Relaxed structures: I4/mmm TaNi2(110) on P-3m1 SrMg2As2(0001)

1 cell of TaNi2(110) on 1 of SrMg2As2(0001), with [1-11] along [11-20]; the film is strained by −0.7% and −2.3% in the plane and +1.2% along its normal. The learned potential PET-MAD placed the film on the substrate, for up to three pairs of terminations. DFT then relaxed up to 6 Å on each side of the interface, with the rest of the substrate held and the rest of the film rigid, and the same atoms of each slab alone.

The interface (6 As, 6 Mg, 12 Ni, 3 Sr and 6 Ta atoms), relaxed in r2SCAN+rVV10:
33
Lattice="4.402 0 0 -2.201 3.8122 0 0 0 48" pbc="T T F"
Mg 2.197 1.274 7.316
As -0.003 2.544 7.902
Sr 0.001 0.004 9.913
As 2.201 1.271 11.832
Mg 0 2.542 12.639
Mg 2.201 1.271 14.537
As 0 2.542 15.344
Sr 0 0 17.282
As 2.201 1.271 19.221
Mg 0 2.542 20.027
Mg 2.201 1.271 21.926
As -0.002 2.542 22.733
Sr 4.397 0.002 24.654
As 2.19 1.274 26.609
Mg -0.021 2.551 27.37
Ta 2.186 1.264 29.36
Ni 2.197 3.771 29.657
Ni -0.009 2.494 29.803
Ni 3.329 0.827 31.716
Ni 1.179 2.081 31.845
Ta -1.077 3.351 31.815
Ni 0.019 0.134 34.048
Ta 2.242 1.41 34.028
Ni 0.031 2.671 34.061
Ni 3.347 0.81 36.282
Ni 1.149 2.066 36.283
Ta -1.054 3.344 36.282
Ni 0.056 0.153 38.533
Ta 2.245 1.434 38.504
Ni 0.028 2.712 38.531
Ni 3.333 0.815 40.658
Ni 1.161 2.067 40.656
Ta -1.055 3.346 40.726

The slab of P-3m1 SrMg2As2(0001) alone (6 As, 6 Mg and 3 Sr atoms), relaxed in r2SCAN+rVV10:
15
Lattice="4.402 0 0 -2.201 3.8122 0 0 0 33.6" pbc="T T F"
Mg 2.197 1.274 6.834
As -0.003 2.544 7.42
Sr 0.001 0.004 9.431
As 2.201 1.271 11.35
Mg 0 2.542 12.157
Mg 2.201 1.271 14.055
As 0 2.542 14.862
Sr 0 0 16.8
As 2.201 1.271 18.739
Mg 0 2.542 19.545
Mg 2.201 1.271 21.444
As -0.001 2.54 22.253
Sr 2.199 3.809 24.168
As 2.199 1.265 26.178
Mg -0.004 2.537 26.766

The strained slab of I4/mmm TaNi2(110) alone (12 Ni and 6 Ta atoms), relaxed in r2SCAN+rVV10:
18
Lattice="4.402 0 0 -2.201 3.8122 0 0 0 25.6" pbc="T T F"
Ta 2.223 1.427 7.195
Ni 0.029 0.147 7.317
Ni 0.011 2.699 7.317
Ni 3.319 0.826 9.418
Ni 1.155 2.075 9.417
Ta -1.069 3.349 9.452
Ni 0.011 0.152 11.683
Ta 2.222 1.425 11.68
Ni 0.024 2.685 11.684
Ni 3.327 0.806 13.917
Ni 1.129 2.062 13.918
Ta -1.074 3.34 13.917
Ta 2.225 1.43 16.139
Ni 0.036 0.149 16.168
Ni 0.008 2.707 16.166
Ni 3.313 0.811 18.293
Ni 1.141 2.063 18.29
Ta -1.075 3.342 18.361
